Relaxed structures: Im-3m Mo(110) on C2/m Lu2Si2O7(110)

11 cells of Mo(110) on 3 of Lu2Si2O7(110), with [1-12] along [1-1-2]; the film is strained by +1.6% and −1.7% in the plane and +0.1% along its normal. The learned potential PET-MAD placed the film on the substrate, for up to three pairs of terminations. DFT then relaxed up to 6 Å on each side of the interface, with the rest of the substrate held and the rest of the film rigid, and the same atoms of each slab alone.

The interface (Lu24Mo66O84Si24), relaxed in r2SCAN+rVV10:
198
Lattice="-5.4037 5.4596 0 -8.6944 -5.4596 0 0 0 48" pbc="T T F"
O -9.086 -2.78 7.446
O -9.791 2.679 7.446
O -5.091 2.679 7.446
O -11.341 0.365 7.701
O -6.642 0.365 7.701
O -1.942 0.365 7.701
Lu -12.291 -1.463 8.103
Lu -7.592 -1.463 8.103
Lu -2.893 -1.463 8.103
Si -9.93 -3.809 8.36
Si -10.634 1.651 8.36
Si -5.934 1.651 8.36
O -11.047 -2.828 9.121
O -6.348 -2.828 9.121
O -7.052 2.632 9.121
O -8.972 -4.335 9.611
O -9.676 1.124 9.611
O -4.977 1.124 9.611
O -12.981 -1.112 10.052
O -8.282 -1.112 10.052
O -3.582 -1.112 10.052
Si -13.858 0.084 10.744
Si -9.159 0.084 10.744
Si -4.459 0.084 10.744
Lu -11.536 -2.468 11.212
Lu -6.837 -2.468 11.212
Lu -7.541 2.991 11.212
O -10.401 -0.593 11.537
O -5.702 -0.593 11.537
O -1.002 -0.593 11.537
O -7.546 -4.461 11.74
O -8.251 0.999 11.74
O -3.551 0.999 11.74
O -10.113 -3.196 12.822
O -5.413 -3.196 12.822
O -7.978 -1.536 12.841
O -3.279 -1.536 12.841
O -6.118 2.264 12.822
O -3.983 3.923 12.841
Lu -11.512 0.255 13.258
Lu -6.812 0.255 13.258
Lu -2.113 0.255 13.258
Si -9.185 -2.186 13.707
Si -4.486 -2.186 13.707
Si -5.191 3.274 13.707
O -10.113 -1.054 14.428
O -5.413 -1.054 14.428
O -6.118 4.406 14.428
O -8.458 -3.057 14.868
O -9.162 2.402 14.868
O -4.463 2.402 14.868
O -12.206 0.399 15.308
O -7.507 0.399 15.308
O -2.808 0.398 15.308
Si -7.73 -3.929 16.03
Si -8.434 1.531 16.03
Si -3.735 1.531 16.03
Lu -10.807 -0.91 16.479
Lu -6.108 -0.91 16.479
Lu -6.812 4.549 16.479
O -8.938 -4.578 16.896
O -6.803 -2.919 16.915
O -9.642 0.881 16.896
O -4.943 0.881 16.896
O -7.507 2.541 16.915
O -2.808 2.541 16.915
O -9.408 -1.667 18.063
O -4.709 -1.667 18.063
O -11.973 -0.008 18.082
O -7.274 -0.008 18.082
O -2.574 -0.008 18.082
O -5.413 3.792 18.063
Lu -10.103 -3.676 18.499
Lu -10.807 1.784 18.499
Lu -6.108 1.784 18.499
Si -13.181 -0.657 18.948
Si -8.481 -0.657 18.948
Si -3.782 -0.657 18.948
O -8.704 -4.985 19.67
O -9.408 0.475 19.67
O -4.709 0.475 19.67
O -12.453 -1.529 20.11
O -7.753 -1.529 20.11
O -3.054 -1.529 20.11
O -6.098 -3.533 20.55
O -6.803 1.927 20.55
O -2.103 1.927 20.55
Si -7.026 -2.4 21.271
Si -7.73 3.06 21.271
Si -3.031 3.06 21.271
Lu -10.103 0.618 21.72
Lu -5.404 0.618 21.72
Lu -0.704 0.618 21.72
O -8.233 -3.05 22.138
O -8.938 2.41 22.138
O -4.238 2.41 22.138
O -10.798 -1.39 22.157
O -6.098 -1.39 22.157
O -6.803 4.07 22.157
O -13.412 -0.112 23.217
O -4.017 -0.119 23.213
O -8.668 -0.15 23.31
O -11.234 1.504 23.361
O -6.526 1.514 23.361
O -1.826 1.465 23.425
Lu -4.66 -2.132 23.711
Lu -5.359 3.33 23.74
Lu -9.391 -2.153 23.758
Si -12.479 0.837 24.158
Si -7.738 0.85 24.204
Si -3.095 0.801 24.193
O -7.942 -3.469 24.931
O -8.651 2.01 24.89
O -3.953 1.977 24.928
O -11.866 -0.268 25.188
O -2.579 -0.334 25.254
O -7.048 -0.011 25.409
O -5.318 -1.977 25.763
O -5.97 3.567 25.816
O -9.885 -1.793 25.885
Si -11.028 -0.777 26.485
Si -6.141 -0.785 26.518
Si -1.616 -0.821 26.478
Lu -9.345 2.285 26.883
Lu -8.594 -3.127 26.98
Lu -4.677 2.254 26.966
O -5.06 0.174 27.231
O -0.902 0.448 27.171
O -10.395 0.496 27.247
O -12.07 -1.59 27.413
O -7.18 -1.474 27.562
O -7.925 3.822 27.573
Mo -6.431 -2.239 29.532
Mo -12.442 -1.222 29.543
Mo -1.426 -0.638 29.496
Mo -4.553 -0.103 29.516
Mo -10.551 0.853 29.498
Mo -7.533 0.303 29.608
Mo -2.569 1.796 29.684
Mo -8.63 2.792 29.663
Mo -8.22 -4.237 29.761
Mo -9.402 -1.688 29.784
Mo -5.66 2.322 29.777
Mo -4.82 -2.412 31.738
Mo -6.006 0.035 31.748
Mo -9.763 -3.954 31.812
Mo -7.859 -1.935 31.786
Mo -10.925 -1.413 31.782
Mo -2.946 -0.427 31.759
Mo -9.051 0.582 31.769
Mo -12.091 1.034 31.767
Mo -4.102 2.039 31.796
Mo -7.176 2.56 31.794
Mo -5.297 4.514 31.816
Mo -8.221 -4.164 34.01
Mo -6.339 -2.181 33.99
Mo -9.392 -1.679 34.002
Mo -12.451 -1.183 34.01
Mo -1.41 -0.699 34.002
Mo -4.47 -0.193 33.994
Mo -7.523 0.311 33.996
Mo -10.575 0.806 34.003
Mo -2.583 1.795 34.004
Mo -5.645 2.276 34.009
Mo -8.7 2.793 33.991
Mo -9.752 -3.915 36.219
Mo -4.818 -2.426 36.219
Mo -7.872 -1.93 36.219
Mo -10.927 -1.433 36.219
Mo -2.938 -0.441 36.219
Mo -5.992 0.056 36.219
Mo -9.047 0.552 36.219
Mo -12.101 1.048 36.219
Mo -4.112 2.041 36.219
Mo -7.167 2.537 36.219
Mo -5.287 4.523 36.219
Mo -8.222 -4.163 38.447
Mo -6.342 -2.178 38.447
Mo -9.396 -1.682 38.447
Mo -12.451 -1.185 38.447
Mo -1.407 -0.689 38.447
Mo -4.462 -0.193 38.447
Mo -7.516 0.304 38.447
Mo -10.571 0.8 38.447
Mo -2.582 1.793 38.447
Mo -5.636 2.289 38.447
Mo -8.691 2.785 38.447
Mo -9.749 -3.917 40.559
Mo -4.814 -2.428 40.559
Mo -7.869 -1.932 40.559
Mo -10.923 -1.436 40.559
Mo -2.934 -0.443 40.559
Mo -5.989 0.053 40.559
Mo -9.043 0.55 40.559
Mo -12.098 1.046 40.559
Mo -4.109 2.039 40.559
Mo -7.163 2.535 40.559
Mo -5.284 4.521 40.559

The strained slab of Im-3m Mo(110) alone (Mo66), relaxed in r2SCAN+rVV10:
66
Lattice="-5.4037 5.4596 0 -8.6944 -5.4596 0 0 0 24" pbc="T T F"
Mo -8.18 -4.188 6.546
Mo -6.299 -2.201 6.548
Mo -9.354 -1.703 6.548
Mo -12.408 -1.207 6.546
Mo -1.363 -0.71 6.547
Mo -4.419 -0.212 6.546
Mo -7.473 0.28 6.545
Mo -10.528 0.775 6.545
Mo -2.543 1.769 6.546
Mo -5.595 2.264 6.546
Mo -8.648 2.759 6.549
Mo -9.706 -3.938 8.661
Mo -4.772 -2.449 8.66
Mo -7.827 -1.953 8.661
Mo -10.882 -1.456 8.662
Mo -2.893 -0.464 8.66
Mo -5.947 0.033 8.661
Mo -9.002 0.529 8.662
Mo -12.055 1.025 8.66
Mo -4.066 2.019 8.662
Mo -7.121 2.514 8.661
Mo -5.242 4.499 8.661
Mo -8.18 -4.186 10.89
Mo -6.3 -2.201 10.891
Mo -9.354 -1.705 10.889
Mo -12.409 -1.208 10.89
Mo -1.365 -0.712 10.89
Mo -4.42 -0.216 10.89
Mo -7.474 0.28 10.889
Mo -10.529 0.777 10.89
Mo -2.54 1.769 10.889
Mo -5.594 2.266 10.89
Mo -8.649 2.762 10.89
Mo -9.707 -3.938 13.107
Mo -4.773 -2.449 13.107
Mo -7.827 -1.953 13.107
Mo -10.882 -1.456 13.107
Mo -2.893 -0.464 13.107
Mo -5.947 0.033 13.107
Mo -9.002 0.529 13.107
Mo -12.056 1.025 13.107
Mo -4.067 2.018 13.107
Mo -7.122 2.514 13.107
Mo -5.242 4.5 13.107
Mo -8.177 -4.186 15.335
Mo -6.297 -2.201 15.335
Mo -9.351 -1.705 15.335
Mo -12.406 -1.208 15.335
Mo -1.362 -0.712 15.335
Mo -4.417 -0.216 15.335
Mo -7.471 0.281 15.335
Mo -10.526 0.777 15.335
Mo -2.537 1.77 15.335
Mo -5.592 2.266 15.335
Mo -8.646 2.762 15.335
Mo -9.704 -3.94 17.447
Mo -4.769 -2.451 17.447
Mo -7.824 -1.955 17.447
Mo -10.879 -1.459 17.447
Mo -2.889 -0.466 17.447
Mo -5.944 0.031 17.447
Mo -8.999 0.527 17.447
Mo -12.053 1.023 17.447
Mo -4.064 2.016 17.447
Mo -7.119 2.512 17.447
Mo -5.239 4.497 17.447
